Relaxed structures: Im-3m Mo(100) on Pm-3m Na3OCl(100)

2 cells of Mo(100) on 1 of Na3OCl(100), with [011] along [010]; the film is strained by −0.5% and −0.5% in the plane and +0.4% along its normal. The learned potential PET-MAD placed the film on the substrate, for up to three pairs of terminations. DFT then relaxed up to 6 Å on each side of the interface, with the rest of the substrate held and the rest of the film rigid, and the same atoms of each slab alone.

The interface (Cl5Mo16Na15O5), relaxed in r2SCAN+rVV10:
41
Lattice="4.4327 0 0 0 4.4327 0 0 0 46.08" pbc="T T F"
Na 2.217 2.217 6.619
Cl 4.425 0.002 6.725
Na 2.204 0.002 8.816
O 2.216 2.218 8.796
Na 4.432 2.222 8.811
Cl 4.429 0.008 11.021
Na 2.211 2.21 11.016
Na 2.216 0 13.229
Na 0 2.216 13.229
O 2.216 2.216 13.229
Cl 0 0 15.445
Na 2.216 2.216 15.445
Na 2.216 0 17.662
Na 0 2.216 17.662
O 2.216 2.216 17.662
Cl 0 0 19.878
Na 2.216 2.216 19.878
Na 2.216 0 22.094
Na 0 2.216 22.094
O 2.216 2.216 22.094
Cl 0.001 0 24.272
Na 2.219 2.209 24.307
Na 0.006 2.201 26.514
Na 2.225 4.418 26.512
O 2.222 2.209 26.595
Mo 2.223 2.161 28.609
Mo 0.011 4.416 28.862
Mo 0.009 2.168 30.149
Mo 2.226 4.381 30.15
Mo 2.226 2.169 31.819
Mo 0.009 4.384 31.82
Mo 0.01 2.167 33.317
Mo 2.226 4.384 33.317
Mo 2.226 2.169 34.942
Mo 0.01 4.385 34.942
Mo 0.011 2.17 36.481
Mo 2.227 4.386 36.481
Mo 2.23 2.168 38.145
Mo 0.013 4.385 38.145
Mo 0.02 2.171 39.511
Mo 2.236 4.388 39.511

The strained slab of Im-3m Mo(100) alone (Mo16), relaxed in r2SCAN+rVV10:
16
Lattice="4.4327 0 0 0 4.4327 0 0 0 24" pbc="T T F"
Mo 2.223 2.398 6.631
Mo 0.009 4.145 6.631
Mo 0.008 2.15 8.06
Mo 2.224 4.393 8.06
Mo 2.224 2.162 9.684
Mo 0.008 4.381 9.684
Mo 0.007 2.163 11.207
Mo 2.224 4.379 11.207
Mo 2.224 2.163 12.816
Mo 0.007 4.38 12.816
Mo 0.008 2.164 14.355
Mo 2.225 4.381 14.355
Mo 2.227 2.163 16.019
Mo 0.011 4.379 16.019
Mo 0.018 2.166 17.385
Mo 2.234 4.382 17.385
